Relaxed surfaces of Se3BiSb (R3m)

Miller indices refer to the conventional cell with roughly a = 4.1 Å, c = 28.9 Å. A slab's termination, or an adsorbate's site, needn't be the most stable one. Unless it was free, the lattice is the bulk crystal's, which may come from another functional.

A (0001) slab (2 Bi, 2 Sb and 6 Se atoms), relaxed in r2SCAN+rVV10 with the first 4 atoms held:
10
Lattice="4.0864 0 0 -2.0432 3.539 0 0 0 31.1121" pbc="T T F"
Bi 0 0 12.554
Se 2.043 1.18 14.144
Se 0 2.359 16.968
Sb 0 0 18.476
Se 0 0 7.235
Sb 2.043 1.18 8.741
Se 0 2.359 10.601
Se 2.043 1.18 20.329
Bi 0 2.359 22.292
Se 0 0 23.874

A (11-20) slab (6 Bi, 6 Sb and 18 Se atoms), relaxed in r2SCAN+rVV10 with the first 10 atoms held:
30
Lattice="7.0779 0 0 2.3593 9.7379 0 0 0 24.6761" pbc="T T F"
Bi 4.719 1.954 11.316
Se 2.359 3.544 11.316
Se 7.078 6.368 11.316
Sb 4.719 7.876 11.316
Se 2.359 9.737 11.316
Bi 1.18 1.954 13.36
Se 5.898 3.544 13.36
Se 3.539 6.368 13.36
Sb 8.258 7.876 13.36
Se 5.898 9.737 13.36
Se 2.276 3.379 7.09
Bi 4.547 1.961 7.171
Se 2.373 9.723 7.217
Se 7.213 6.438 7.255
Sb 5.054 7.803 7.283
Se 3.57 0.025 8.953
Bi 1.066 1.919 9.048
Sb 8.492 8.008 9.001
Se 5.76 3.472 9.084
Se 3.708 6.428 9.101
Bi 4.605 1.919 15.628
Se 2.221 3.472 15.592
Se 7.247 6.428 15.575
Se 0.031 0.025 15.723
Sb 4.953 8.008 15.675
Se 3.674 6.438 17.421
Sb 8.593 7.803 17.393
Bi 1.008 1.961 17.505
Se 5.912 9.723 17.459
Se 5.815 3.379 17.586

A (0 1 -1 11) slab (6 Bi, 6 Sb and 18 Se atoms), relaxed in r2SCAN+rVV10 with the first 13 atoms held:
30
Lattice="4.0864 0 0 2.0432 16.2237 0 0 0 27.7788" pbc="T T F"
Se 2.043 14.385 11.478
Sb 2.043 0.01 11.977
Se 2.043 8.916 12.052
Se 4.086 2.07 12.757
Bi 2.043 4.187 13.613
Se 4.086 11.554 13.603
Sb 2.043 13.403 14.101
Se 4.086 6.085 14.176
Se 4.086 15.463 14.881
Bi 4.086 1.357 15.737
Se 2.043 8.724 15.727
Sb 4.086 10.573 16.225
Se 2.043 3.255 16.3
Se 4.086 3.735 7.335
Sb 2.043 5.712 7.958
Se 4.086 7.63 8.523
Se 2.043 0.84 9.29
Bi 2.043 10.069 9.511
Sb 4.086 2.674 9.714
Se 4.086 11.8 9.953
Se 2.043 4.886 10.477
Bi 4.086 7.043 11.414
Se 2.043 12.687 17.084
Se 4.086 5.922 17.635
Bi 4.086 14.883 17.982
Sb 2.043 7.548 18.155
Se 4.086 0.556 18.474
Se 4.086 9.843 19.012
Bi 2.043 11.785 19.704
Se 4.086 13.759 20.454

A (01-18) slab (6 Bi, 6 Sb and 18 Se atoms), relaxed in r2SCAN+rVV10 with the first 10 atoms held:
30
Lattice="4.0864 0 0 0 13.5605 0 0 0 28.5901" pbc="T T F"
Se 0 13.208 12.313
Sb 2.043 1.551 12.515
Se 0 3.708 12.963
Bi 2.043 5.933 13.477
Se 0 7.896 13.736
Se 2.043 10.745 14.854
Sb 0 12.649 15.057
Se 2.043 1.245 15.504
Bi 0 3.471 16.018
Se 2.043 5.433 16.277
Se 0 4.486 7.357
Sb 2.043 6.52 7.649
Se 0 8.525 7.9
Bi 2.043 11.097 8.381
Se 0 12.876 8.568
Se 2.043 1.973 9.738
Sb 0 3.844 9.893
Se 2.043 6.155 10.263
Bi 0 8.452 10.81
Se 2.043 10.412 11.067
Se 0 8.22 17.56
Sb 2.043 10.114 17.845
Se 0 12.355 18.206
Bi 2.043 1.116 18.615
Se 0 3.048 18.851
Se 2.043 5.731 19.81
Sb 0 7.406 20.108
Se 2.043 9.886 20.566
Bi 0 11.999 20.929
Se 2.043 0.461 21.296
